Relaxed structures: P-4m2 InGaP2(100) [zincblende (110)] on P-4m2 AlInP2(100) [zincblende (110)]

1 cell of InGaP2(100) on 1 of AlInP2(100), with [010] along [010]; the film is strained by +0.4% and −0.4% in the plane and +0.2% along its normal. The learned potential PET-MAD placed the film on the substrate, for up to three pairs of terminations. DFT then relaxed up to 6 Å on each side of the interface, with the rest of the substrate held and the rest of the film rigid, and the same atoms of each slab alone.

The strained slab of P-4m2 InGaP2(100) [zincblende (110)] alone (6 Ga, 6 In and 12 P atoms), relaxed in r2SCAN+rVV10:
24
Lattice="3.9996 0 0 0 5.688 0 0 0 35.84" pbc="T T F"
P 1.986 4.282 6.719
Ga 3.986 5.311 7.435
In 1.987 2.862 8.856
P 3.987 1.322 9.042
P 1.987 4.361 10.944
Ga 3.987 5.67 11.018
P 3.987 1.299 12.98
In 1.985 2.845 12.979
Ga 3.984 0.001 14.975
P 1.986 4.394 14.976
P 3.987 1.299 16.972
In 1.985 2.845 16.972
Ga 3.984 0.001 18.967
P 1.986 4.394 18.968
P 3.987 1.299 20.964
In 1.985 2.845 20.964
Ga 3.984 0.001 22.959
P 1.986 4.394 22.96
In 1.989 2.832 24.929
P 3.989 1.278 24.962
P 1.993 4.373 26.965
Ga 3.993 5.678 26.992
In 1.987 2.441 28.546
P 3.989 1.093 29.105

The interface (5 Al, 6 Ga, 11 In and 22 P atoms), relaxed in r2SCAN+rVV10:
44
Lattice="3.9996 0 0 0 5.688 0 0 0 56" pbc="T T F"
P 1.995 3.938 6.839
In 3.994 5.266 7.422
Al 2.001 2.82 8.928
P 0 1.528 8.977
P 2.001 4.105 10.97
In 0.002 5.67 11.018
P 0 1.55 12.986
Al 2 2.844 12.986
In 0 0 14.985
P 2 4.138 14.985
P 0 1.55 16.985
Al 2 2.844 16.985
In 0 0 18.985
P 2 4.138 18.985
P 3.999 1.549 20.984
Al 1.999 2.844 20.985
P 1.998 4.139 22.987
In 3.997 5.686 22.981
P 3.997 1.546 24.982
Al 1.997 2.839 24.985
P 1.998 4.14 26.984
In 3.997 5.684 26.98
P 3.997 1.543 28.975
Ga 1.997 2.842 28.981
P 1.996 4.145 30.974
In 3.996 5.686 30.971
P 3.997 1.546 32.969
Ga 1.995 2.841 32.969
P 1.997 4.139 34.965
In 3.996 5.685 34.965
P 3.997 1.546 36.962
Ga 1.995 2.841 36.961
P 1.997 4.139 38.958
In 3.996 5.685 38.957
P 3.997 1.546 40.954
Ga 1.995 2.841 40.953
P 1.997 4.139 42.95
In 3.996 5.685 42.949
Ga 2 2.817 44.909
P 0.001 1.51 44.977
P 2.004 4.155 46.884
In 0.006 0.004 47.059
Ga 1.998 2.474 48.501
P 0 1.433 49.195

The strained slab of P-4m2 InGaP2(100) [zincblende (110)] alone (6 Ga, 6 In and 12 P atoms), relaxed in r2SCAN+rVV10:
24
Lattice="3.9996 0 0 0 5.688 0 0 0 35.84" pbc="T T F"
P 1.993 3.943 6.733
In 3.993 5.299 7.287
Ga 1.995 2.854 8.837
P 3.995 1.543 8.869
P 1.995 4.128 10.879
In 3.995 5.681 10.898
P 3.995 1.549 12.88
Ga 1.994 2.844 12.879
In 3.994 0 14.876
P 1.996 4.142 14.876
P 3.995 1.549 16.872
Ga 1.994 2.844 16.871
In 3.994 0 18.868
P 1.996 4.142 18.868
P 3.995 1.549 20.864
Ga 1.994 2.844 20.863
In 3.994 0 22.86
P 1.996 4.142 22.86
Ga 1.999 2.82 24.82
P 0 1.513 24.888
P 2.003 4.158 26.795
In 0.004 0.007 26.97
Ga 1.996 2.477 28.412
P 3.998 1.436 29.106

The interface (5 Al, 6 Ga, 11 In and 22 P atoms), relaxed in r2SCAN+rVV10:
44
Lattice="3.9996 0 0 0 5.688 0 0 0 56" pbc="T T F"
P 3.997 1.447 6.845
Al 1.998 2.474 7.519
In 0.002 0.021 8.97
P 2 4.163 9.137
P 0.001 1.526 11.057
Al 2.001 2.829 11.114
In 0 0 13.086
P 2 4.138 13.086
P 0 1.55 15.086
Al 2 2.844 15.086
In 0 0 17.086
P 2 4.138 17.086
P 0 1.55 19.085
Al 2 2.844 19.085
P 1.999 4.141 21.086
In 3.999 5.687 21.082
P 3.998 1.548 23.08
Al 1.999 2.842 23.086
In 3.998 0.001 25.079
P 1.998 4.146 25.082
P 3.999 1.548 27.073
Ga 1.999 2.847 27.077
In 0 0 29.067
P 2 4.148 29.07
P 3.999 1.546 31.062
Ga 1.999 2.845 31.063
In 3.997 0.003 33.059
P 1.999 4.146 33.059
P 3.998 1.552 35.056
Ga 1.996 2.847 35.055
In 3.997 0.003 37.051
P 1.999 4.146 37.052
P 3.998 1.552 39.048
Ga 1.996 2.847 39.047
In 3.997 0.003 41.043
P 1.999 4.146 41.044
P 3.998 1.552 43.04
Ga 1.996 2.847 43.039
P 2.001 4.124 45.042
In 0.001 5.678 45.008
P 0.005 1.532 47.044
Ga 2.005 2.836 47.072
In 3.999 5.288 48.626
P 2.001 3.939 49.184
